Relaxed structures: I4/mcm TiSb2(110) on P63mc AlN(10-10)

4 cells of TiSb2(110) on 7 of AlN(10-10), with [001] along [1-21-3]; the film is strained by +1.4% and −2.6% in the plane and +0.4% along its normal. The learned potential PET-MAD placed the film on the substrate, for up to three pairs of terminations. DFT then relaxed up to 6 Å on each side of the interface, with the rest of the substrate held and the rest of the film rigid, and the same atoms of each slab alone.

The interface (98 Al, 98 N, 48 Sb and 24 Ti atoms), relaxed in r2SCAN+rVV10:
268
Lattice="3.1016 4.9718 0 -15.5079 9.9436 0 0 0 44.8" pbc="T T F"
N -3.103 3.088 6.63
N -0.002 3.088 6.63
N -12.408 8.06 6.63
N -9.306 8.06 6.63
N -6.205 8.06 6.63
N -3.103 8.06 6.63
N -12.408 13.031 6.63
Al -6.206 4.838 6.826
Al -3.104 4.838 6.826
Al -0.003 4.838 6.826
Al -12.409 9.81 6.826
Al -9.308 9.81 6.826
Al -6.206 9.81 6.826
Al -12.409 14.782 6.826
Al -1.552 2.504 7.396
Al 1.55 2.504 7.396
Al -10.856 7.476 7.396
Al -7.755 7.476 7.396
Al -4.653 7.476 7.396
Al -1.552 7.476 7.396
Al -10.856 12.448 7.396
N -7.756 5.576 7.459
N -4.655 5.576 7.459
N -1.553 5.576 7.459
N 1.548 5.576 7.459
N -13.96 10.548 7.459
N -10.858 10.548 7.459
N -7.756 10.548 7.459
N -4.654 3.065 9.269
N -1.552 3.065 9.269
N 1.55 3.065 9.269
Al -4.654 4.949 9.305
Al -1.552 4.949 9.305
Al 1.55 4.949 9.305
N -10.857 8.037 9.269
N -7.755 8.037 9.269
N -4.653 8.036 9.269
Al -13.958 9.921 9.305
Al -10.857 9.921 9.305
Al -7.755 9.921 9.305
Al -4.654 9.921 9.305
N -10.857 13.008 9.269
N -0.002 0.586 10.155
Al -3.103 2.49 10.151
Al -0.001 2.49 10.151
N -6.205 5.558 10.155
N -3.103 5.558 10.155
N -0.002 5.558 10.155
Al -9.306 7.461 10.151
Al -6.204 7.461 10.151
Al -3.103 7.461 10.151
N -12.408 10.53 10.155
N -9.306 10.53 10.155
N -6.205 10.53 10.155
Al -12.407 12.433 10.151
Al -9.306 12.433 10.151
N -3.102 3.066 11.95
N 0 3.066 11.95
Al -6.203 4.963 11.95
Al -3.102 4.963 11.95
Al 0 4.963 11.95
N -12.406 8.038 11.95
N -9.305 8.038 11.95
N -6.203 8.038 11.95
N -3.102 8.038 11.95
Al -12.406 9.935 11.95
Al -9.305 9.935 11.95
Al -6.203 9.935 11.95
N -12.406 13.01 11.95
Al -12.406 14.907 11.95
Al -1.551 2.478 12.845
N -7.754 5.552 12.845
N -4.652 5.552 12.845
N -1.551 5.552 12.845
N 1.551 5.552 12.845
Al -10.855 7.449 12.845
Al -7.754 7.449 12.845
Al -4.652 7.449 12.845
Al -1.551 7.449 12.845
N -13.957 10.524 12.845
N -10.855 10.524 12.845
N -7.754 10.524 12.845
Al -13.957 12.421 12.845
Al -10.855 12.421 12.845
N -4.652 3.066 14.636
N -1.551 3.066 14.636
N 1.551 3.066 14.636
Al -4.652 4.963 14.636
Al -1.551 4.963 14.636
Al 1.551 4.963 14.636
N -10.855 8.038 14.636
N -7.754 8.038 14.636
N -4.652 8.038 14.636
Al -13.957 9.935 14.636
Al -10.855 9.935 14.636
Al -7.754 9.935 14.636
Al -4.652 9.935 14.636
N -10.855 13.01 14.636
N 0 0.58 15.531
Al -3.102 2.478 15.531
Al 0 2.478 15.531
N -6.203 5.552 15.531
N -3.102 5.552 15.531
N 0 5.552 15.531
Al -9.305 7.449 15.531
Al -6.203 7.449 15.531
Al -3.102 7.449 15.531
N -12.406 10.524 15.531
N -9.305 10.524 15.531
N -6.203 10.524 15.531
Al -12.406 12.421 15.531
Al -9.305 12.421 15.531
N -3.102 3.066 17.322
N 0 3.066 17.322
Al -6.203 4.963 17.322
Al -3.102 4.963 17.322
Al 0 4.963 17.322
N -12.406 8.038 17.322
N -9.305 8.038 17.322
N -6.203 8.038 17.322
N -3.102 8.038 17.322
Al -12.406 9.935 17.322
Al -9.305 9.935 17.322
Al -6.203 9.935 17.322
N -12.406 13.01 17.322
Al -12.406 14.907 17.322
Al -1.551 2.478 18.217
N -7.754 5.552 18.217
N -4.652 5.552 18.217
N -1.551 5.552 18.217
N 1.551 5.552 18.217
Al -10.855 7.449 18.217
Al -7.754 7.449 18.217
Al -4.652 7.449 18.217
Al -1.551 7.449 18.217
N -13.957 10.524 18.217
N -10.855 10.524 18.217
N -7.754 10.524 18.217
Al -13.957 12.421 18.217
Al -10.855 12.421 18.217
N -4.653 3.06 20.009
N -1.566 3.068 20.009
N 1.547 3.056 20.014
Al -7.744 4.97 20.014
Al -4.657 4.958 19.996
Al -1.567 4.965 20.007
Al 1.534 4.954 19.995
N -10.848 8.048 20.012
N -7.737 8.034 20.013
N -4.653 8.046 20.005
Al -13.958 9.929 20.012
Al -10.844 9.944 20.021
Al -7.74 9.931 19.998
N -10.852 13.003 20.031
N -0.023 0.574 20.878
Al -3.11 2.481 20.926
Al -0.018 2.467 20.887
N -3.123 5.547 20.901
N -6.181 5.565 20.89
N -0.01 5.555 20.889
Al -9.291 7.444 20.896
Al -3.111 7.445 20.89
Al -6.187 7.458 20.94
N -12.412 10.512 20.92
N -9.273 10.544 20.886
N -6.205 10.519 20.9
Al -12.407 12.407 20.923
Al -9.285 12.435 20.94
N -3.115 3.084 22.738
N -0.042 3.065 22.674
Al -0.053 4.947 22.662
Al -6.173 4.972 22.675
Al -3.155 4.97 22.697
Al 3.037 4.96 22.651
N -9.268 8.067 22.659
N -3.113 8.061 22.654
Al -12.399 9.922 22.728
Al -9.234 9.947 22.66
Al -6.175 9.933 22.697
N -12.421 13.017 22.723
N -12.363 8.038 22.778
N -6.153 8.049 22.759
N -7.714 5.628 23.417
N -1.59 5.624 23.461
N -10.802 10.547 23.451
N -14.014 10.576 23.49
Al 1.506 2.511 23.58
N 1.469 5.519 23.575
Al -10.751 7.46 23.641
Al -1.606 7.516 23.611
Al -1.555 2.474 23.662
N -4.673 5.529 23.68
Al -4.583 7.448 23.69
Al -7.749 7.52 23.671
N -7.703 10.531 23.656
Al -10.845 12.432 23.692
Sb -7.696 5.107 25.481
Sb -1.795 5.191 25.539
Sb -14.648 10.014 25.466
Sb -10.296 10.012 25.489
Ti 1.214 5.406 25.561
Ti -7.459 10.203 25.685
Ti -4.7 5.334 25.759
Ti -3.179 7.719 26.347
Ti -0.732 2.746 26.376
Ti -8.669 7.691 26.391
Sb -13.555 12.75 26.539
Sb -3.543 2.734 26.576
Ti -10.815 12.578 26.591
Sb -5.936 7.666 27.002
Ti -12.491 10.174 27.026
Sb -11.28 7.605 27.293
Sb -0.999 0.952 28.695
Sb -6.144 4.431 28.685
Sb -3.195 5.968 28.721
Sb -8.438 9.435 28.728
Sb -0.838 4.316 28.771
Sb -8.536 6.021 28.783
Sb -14.195 9.286 28.904
Sb -10.797 10.957 28.926
Sb -5.869 7.671 30.091
Sb -3.512 2.697 30.187
Sb -11.251 7.663 30.21
Sb -13.637 12.577 30.277
Ti -0.818 2.683 31.113
Ti -4.694 5.168 31.127
Ti 0.734 5.168 31.127
Ti -8.572 7.655 31.113
Ti -3.144 7.655 31.113
Ti -12.448 10.14 31.127
Ti -7.02 10.14 31.127
Ti -10.898 12.627 31.113
Sb -7.407 5.17 32.058
Sb -1.98 5.17 32.058
Sb -15.161 10.141 32.058
Sb -9.734 10.141 32.058
Sb -2.33 1.922 33.489
Sb -4.732 3.443 33.489
Sb 0.696 3.443 33.489
Sb -10.084 6.894 33.489
Sb -4.656 6.894 33.489
Sb -12.486 8.415 33.489
Sb -7.058 8.415 33.489
Sb -12.41 11.866 33.489
Sb -7.405 5.168 34.963
Sb -1.977 5.168 34.963
Sb -15.159 10.14 34.963
Sb -9.731 10.14 34.963
Ti -0.814 2.68 35.825
Ti -4.694 5.168 35.809
Ti 0.734 5.168 35.809
Ti -8.568 7.652 35.825
Ti -3.14 7.652 35.825
Ti -12.448 10.14 35.809
Ti -7.02 10.14 35.809
Ti -10.894 12.624 35.825
Sb -3.523 2.689 36.935
Sb -11.277 7.661 36.935
Sb -5.849 7.661 36.935
Sb -13.603 12.633 36.935
Sb -0.934 1.01 38.212
Sb -6.135 4.37 38.217
Sb -0.707 4.37 38.217
Sb -8.688 5.982 38.212
Sb -3.26 5.982 38.212
Sb -13.889 9.341 38.217
Sb -8.461 9.341 38.217
Sb -11.014 10.954 38.212

The strained slab of I4/mcm TiSb2(110) alone (48 Sb and 24 Ti atoms), relaxed in r2SCAN+rVV10:
72
Lattice="3.1016 4.9718 0 -15.5079 9.9436 0 0 0 25.92" pbc="T T F"
Sb -7.422 5.139 6.417
Sb -1.995 5.139 6.417
Sb -15.177 10.11 6.417
Sb -9.748 10.111 6.417
Ti -0.828 2.654 7.597
Ti -4.709 5.142 7.553
Ti 0.719 5.142 7.553
Ti -8.582 7.626 7.597
Ti -3.155 7.626 7.597
Ti -12.463 10.114 7.553
Ti -7.035 10.114 7.553
Ti -10.908 12.598 7.597
Sb -3.542 2.658 8.319
Sb -11.296 7.63 8.319
Sb -5.868 7.63 8.318
Sb -13.622 12.602 8.318
Sb -0.856 0.919 9.876
Sb -6.231 4.395 9.876
Sb -0.804 4.395 9.876
Sb -8.61 5.891 9.876
Sb -3.182 5.89 9.876
Sb -13.985 9.367 9.876
Sb -8.558 9.367 9.876
Sb -10.936 10.862 9.876
Sb -3.544 2.656 11.289
Sb -11.298 7.628 11.289
Sb -5.871 7.628 11.289
Sb -13.624 12.6 11.289
Ti -0.83 2.658 12.226
Ti -4.707 5.143 12.239
Ti 0.721 5.143 12.239
Ti -8.584 7.63 12.226
Ti -3.156 7.63 12.226
Ti -12.46 10.115 12.239
Ti -7.033 10.115 12.239
Ti -10.91 12.601 12.226
Sb -7.42 5.144 13.171
Sb -1.992 5.144 13.171
Sb -15.174 10.116 13.171
Sb -9.746 10.116 13.171
Sb -2.342 1.897 14.602
Sb -4.745 3.417 14.602
Sb 0.683 3.417 14.602
Sb -10.096 6.869 14.602
Sb -4.669 6.869 14.602
Sb -12.499 8.389 14.602
Sb -7.071 8.389 14.602
Sb -12.422 11.841 14.602
Sb -7.417 5.143 16.075
Sb -1.99 5.143 16.075
Sb -15.171 10.114 16.075
Sb -9.744 10.114 16.075
Ti -0.827 2.655 16.938
Ti -4.706 5.143 16.922
Ti 0.722 5.143 16.922
Ti -8.58 7.627 16.938
Ti -3.153 7.627 16.938
Ti -12.46 10.114 16.922
Ti -7.032 10.114 16.922
Ti -10.907 12.598 16.938
Sb -3.535 2.664 18.048
Sb -11.289 7.636 18.048
Sb -5.862 7.636 18.048
Sb -13.615 12.607 18.048
Sb -0.946 0.985 19.325
Sb -6.147 4.344 19.33
Sb -0.72 4.344 19.33
Sb -8.7 5.957 19.325
Sb -3.273 5.957 19.325
Sb -13.901 9.316 19.33
Sb -8.473 9.316 19.33
Sb -11.026 10.928 19.325

The interface (98 Al, 98 N, 48 Sb and 24 Ti atoms), relaxed in r2SCAN+rVV10:
268
Lattice="3.1016 4.9718 0 -15.5079 9.9436 0 0 0 46.08" pbc="T T F"
N -3.103 3.088 7.028
N -0.002 3.088 7.028
N -12.408 8.06 7.028
N -9.306 8.06 7.028
N -6.205 8.06 7.028
N -3.103 8.06 7.028
N -12.408 13.031 7.028
Al -6.206 4.838 7.224
Al -3.104 4.838 7.224
Al -0.003 4.838 7.224
Al -12.409 9.81 7.224
Al -9.308 9.81 7.224
Al -6.206 9.81 7.224
Al -12.409 14.782 7.224
Al -1.552 2.504 7.794
Al 1.55 2.504 7.794
Al -10.856 7.476 7.794
Al -7.755 7.476 7.794
Al -4.653 7.476 7.794
Al -1.552 7.476 7.794
Al -10.856 12.448 7.794
N -7.756 5.576 7.857
N -4.655 5.576 7.857
N -1.553 5.576 7.857
N 1.548 5.576 7.857
N -13.96 10.548 7.857
N -10.858 10.548 7.857
N -7.756 10.548 7.857
N -4.654 3.065 9.668
N -1.552 3.065 9.668
N 1.55 3.065 9.668
Al -4.654 4.949 9.704
Al -1.552 4.949 9.704
Al 1.55 4.949 9.704
N -10.857 8.037 9.668
N -7.755 8.037 9.668
N -4.653 8.036 9.668
Al -13.958 9.921 9.704
Al -10.857 9.921 9.704
Al -7.755 9.921 9.704
Al -4.654 9.921 9.704
N -10.857 13.008 9.668
N -0.002 0.586 10.554
Al -3.103 2.49 10.55
Al -0.001 2.49 10.55
N -6.205 5.558 10.554
N -3.103 5.558 10.554
N -0.002 5.558 10.554
Al -9.306 7.461 10.55
Al -6.204 7.461 10.55
Al -3.103 7.461 10.55
N -12.408 10.53 10.554
N -9.306 10.53 10.554
N -6.205 10.53 10.554
Al -12.407 12.433 10.55
Al -9.306 12.433 10.55
N -3.102 3.066 12.348
N 0 3.066 12.348
Al -6.203 4.963 12.348
Al -3.102 4.963 12.348
Al 0 4.963 12.348
N -12.406 8.038 12.348
N -9.305 8.038 12.348
N -6.203 8.038 12.348
N -3.102 8.038 12.348
Al -12.406 9.935 12.348
Al -9.305 9.935 12.348
Al -6.203 9.935 12.348
N -12.406 13.01 12.348
Al -12.406 14.907 12.348
Al -1.551 2.478 13.244
N -7.754 5.552 13.244
N -4.652 5.552 13.244
N -1.551 5.552 13.244
N 1.551 5.552 13.244
Al -10.855 7.449 13.244
Al -7.754 7.449 13.244
Al -4.652 7.449 13.244
Al -1.551 7.449 13.244
N -13.957 10.524 13.244
N -10.855 10.524 13.244
N -7.754 10.524 13.244
Al -13.957 12.421 13.244
Al -10.855 12.421 13.244
N -4.652 3.066 15.034
N -1.551 3.066 15.034
N 1.551 3.066 15.034
Al -4.652 4.963 15.034
Al -1.551 4.963 15.034
Al 1.551 4.963 15.034
N -10.855 8.038 15.034
N -7.754 8.038 15.034
N -4.652 8.038 15.034
Al -13.957 9.935 15.034
Al -10.855 9.935 15.034
Al -7.754 9.935 15.034
Al -4.652 9.935 15.034
N -10.855 13.01 15.034
N 0 0.58 15.93
Al -3.102 2.478 15.93
Al 0 2.478 15.93
N -6.203 5.552 15.93
N -3.102 5.552 15.93
N 0 5.552 15.93
Al -9.305 7.449 15.93
Al -6.203 7.449 15.93
Al -3.102 7.449 15.93
N -12.406 10.524 15.93
N -9.305 10.524 15.93
N -6.203 10.524 15.93
Al -12.406 12.421 15.93
Al -9.305 12.421 15.93
N -3.102 3.066 17.721
N 0 3.066 17.721
Al -6.203 4.963 17.721
Al -3.102 4.963 17.721
Al 0 4.963 17.721
N -12.406 8.038 17.721
N -9.305 8.038 17.721
N -6.203 8.038 17.721
N -3.102 8.038 17.721
Al -12.406 9.935 17.721
Al -9.305 9.935 17.721
Al -6.203 9.935 17.721
N -12.406 13.01 17.721
Al -12.406 14.907 17.721
Al -1.551 2.478 18.616
N -7.754 5.552 18.616
N -4.652 5.552 18.616
N -1.551 5.552 18.616
N 1.551 5.552 18.616
Al -10.855 7.449 18.616
Al -7.754 7.449 18.616
Al -4.652 7.449 18.616
Al -1.551 7.449 18.616
N -13.957 10.524 18.616
N -10.855 10.524 18.616
N -7.754 10.524 18.616
Al -13.957 12.421 18.616
Al -10.855 12.421 18.616
N -4.653 3.066 20.414
N -1.547 3.061 20.404
N 1.554 3.07 20.401
Al -4.644 4.965 20.419
Al -1.548 4.961 20.411
Al 1.554 4.969 20.412
N -7.757 8.043 20.409
N -4.646 8.04 20.415
N -10.857 8.054 20.413
Al -13.957 9.937 20.407
Al -7.755 9.943 20.411
Al -4.655 9.941 20.418
Al -10.856 9.954 20.418
N -10.853 13.008 20.403
N 0.015 0.577 21.301
Al -3.096 2.467 21.287
Al 0.005 2.47 21.285
N -6.205 5.543 21.294
N -3.085 5.548 21.314
N -0.004 5.546 21.297
Al -6.196 7.431 21.268
Al -3.094 7.439 21.313
Al -9.312 7.465 21.286
N -12.416 10.53 21.305
N -9.29 10.535 21.317
N -6.222 10.547 21.316
Al -12.408 12.423 21.284
Al -9.31 12.431 21.293
N -3.093 3.063 23.08
N 0.02 3.069 23.079
Al -6.188 4.966 23.138
Al -3.119 4.958 23.144
Al 0.043 4.972 23.114
Al 3.066 4.982 23.122
N -3.093 8.032 23.148
N -12.416 8.075 23.087
N -9.297 8.098 23.121
N -6.21 8.084 23.059
Al -12.379 9.976 23.125
Al -9.34 10.001 23.142
Al -6.181 9.964 23.128
N -12.409 13.025 23.076
Al -7.739 7.361 23.771
Al -1.536 2.41 23.905
N -7.751 5.595 23.908
N -4.652 5.574 23.913
N 1.556 5.583 23.932
Al -4.675 7.368 23.899
Al -1.515 7.387 23.928
Al -10.867 7.523 23.943
N -10.86 10.584 23.948
Al -13.946 12.411 23.925
Al -10.873 12.389 23.927
N -1.532 5.525 24.015
N -13.96 10.536 24.018
N -7.755 10.609 24.038
Sb -1.239 4.327 26
Sb -13.997 9.475 25.977
Sb -7.822 10.152 26.153
Sb 1.515 3.336 26.438
Sb -5.685 8.168 26.391
Sb -11.31 8.511 26.392
Sb -4.115 3.044 26.502
Sb -6.323 4.887 26.482
Sb -8.866 6.736 27.69
Sb -1.15 1.647 27.754
Sb -3.448 6.58 27.841
Sb -11.17 11.617 27.751
Ti -13.923 11.492 28.63
Ti -2.461 4.02 28.749
Ti -10.113 9.111 28.744
Ti -8.499 11.592 28.683
Ti -12.503 14.067 28.696
Ti -0.785 6.442 28.76
Ti -6.2 6.547 28.755
Ti -4.695 9.056 28.882
Sb 0.276 3.953 29.625
Sb -12.87 9.023 29.6
Sb -7.41 9.063 29.602
Sb -5.119 4.01 29.675
Sb -0.015 0.778 31.072
Sb -2.395 2.294 31.092
Sb -2.343 5.75 31.103
Sb -7.773 5.815 31.127
Sb -10.157 7.318 31.093
Sb -4.728 7.263 31.127
Sb -10.091 10.766 31.083
Sb -12.492 12.254 31.07
Sb -5.087 4.043 32.525
Sb 0.34 4.043 32.525
Sb -12.841 9.015 32.525
Sb -7.413 9.015 32.525
Ti -2.374 4.043 33.456
Ti -6.25 6.529 33.47
Ti -0.823 6.529 33.47
Ti -10.128 9.015 33.456
Ti -4.7 9.015 33.456
Ti -14.004 11.5 33.47
Ti -8.576 11.5 33.47
Ti -12.454 13.987 33.456
Sb -1.209 1.561 34.417
Sb -8.963 6.533 34.417
Sb -3.535 6.533 34.417
Sb -11.289 11.505 34.417
Sb -3.9 3.298 35.791
Sb 1.528 3.298 35.791
Sb -6.273 4.801 35.791
Sb -0.845 4.801 35.791
Sb -11.654 8.27 35.791
Sb -6.226 8.27 35.791
Sb -14.027 9.773 35.791
Sb -8.599 9.773 35.791
Sb -1.209 1.563 37.482
Sb -8.963 6.535 37.482
Sb -3.535 6.535 37.482
Sb -11.289 11.507 37.482
Ti -2.373 4.05 38.08
Ti -6.248 6.532 38.065
Ti -0.82 6.532 38.065
Ti -10.127 9.022 38.08
Ti -4.699 9.022 38.08
Ti -14.002 11.504 38.065
Ti -8.574 11.504 38.065
Ti -12.453 13.993 38.08
Sb -5.09 4.043 39.1
Sb 0.338 4.043 39.1
Sb -12.844 9.015 39.1
Sb -7.416 9.015 39.1

The strained slab of I4/mcm TiSb2(110) alone (48 Sb and 24 Ti atoms), relaxed in r2SCAN+rVV10:
72
Lattice="3.1016 4.9718 0 -15.5079 9.9436 0 0 0 25.92" pbc="T T F"
Sb -3.76 3.285 6.562
Sb 1.672 3.295 6.561
Sb -6.372 4.904 6.559
Sb -0.936 4.914 6.559
Sb -6.113 8.21 6.561
Sb -11.51 8.276 6.563
Sb -8.714 9.832 6.562
Sb -14.113 9.905 6.558
Sb -1.277 1.454 7.935
Sb -9.027 6.433 7.936
Sb -3.602 6.426 7.934
Sb -11.359 11.395 7.935
Ti -2.352 4.014 8.997
Ti -6.3 6.53 8.985
Ti -0.869 6.539 8.98
Ti -10.11 8.98 9.009
Ti -4.685 8.978 8.992
Ti -14.05 11.516 8.98
Ti -8.625 11.506 8.963
Ti -12.431 13.961 8.998
Sb -5.078 4.066 9.839
Sb 0.354 4.074 9.84
Sb -12.831 9.039 9.839
Sb -7.403 9.04 9.838
Sb -0.029 0.796 11.33
Sb -2.409 2.309 11.329
Sb -7.786 5.761 11.33
Sb -2.357 5.765 11.329
Sb -10.168 7.273 11.329
Sb -4.736 7.28 11.329
Sb -10.106 10.742 11.328
Sb -12.489 12.252 11.329
Sb -5.093 4.041 12.747
Sb 0.334 4.041 12.747
Sb -12.847 9.013 12.747
Sb -7.42 9.013 12.747
Ti -2.38 4.041 13.679
Ti -6.256 6.527 13.692
Ti -0.829 6.527 13.692
Ti -10.134 9.013 13.679
Ti -4.706 9.013 13.679
Ti -14.01 11.498 13.692
Ti -8.582 11.498 13.692
Ti -12.46 13.985 13.679
Sb -1.215 1.559 14.639
Sb -8.969 6.531 14.639
Sb -3.541 6.531 14.639
Sb -11.295 11.503 14.639
Sb -3.906 3.296 16.013
Sb 1.522 3.296 16.013
Sb -6.279 4.8 16.013
Sb -0.851 4.799 16.013
Sb -11.66 8.268 16.013
Sb -6.232 8.268 16.013
Sb -14.033 9.771 16.013
Sb -8.605 9.771 16.013
Sb -1.215 1.562 17.704
Sb -8.969 6.533 17.704
Sb -3.541 6.533 17.704
Sb -11.295 11.505 17.704
Ti -2.379 4.048 18.302
Ti -6.254 6.53 18.287
Ti -0.826 6.53 18.287
Ti -10.133 9.02 18.302
Ti -4.705 9.02 18.302
Ti -14.008 11.502 18.287
Ti -8.58 11.502 18.287
Ti -12.459 13.992 18.302
Sb -5.096 4.041 19.322
Sb 0.332 4.041 19.322
Sb -12.85 9.013 19.322
Sb -7.422 9.013 19.322
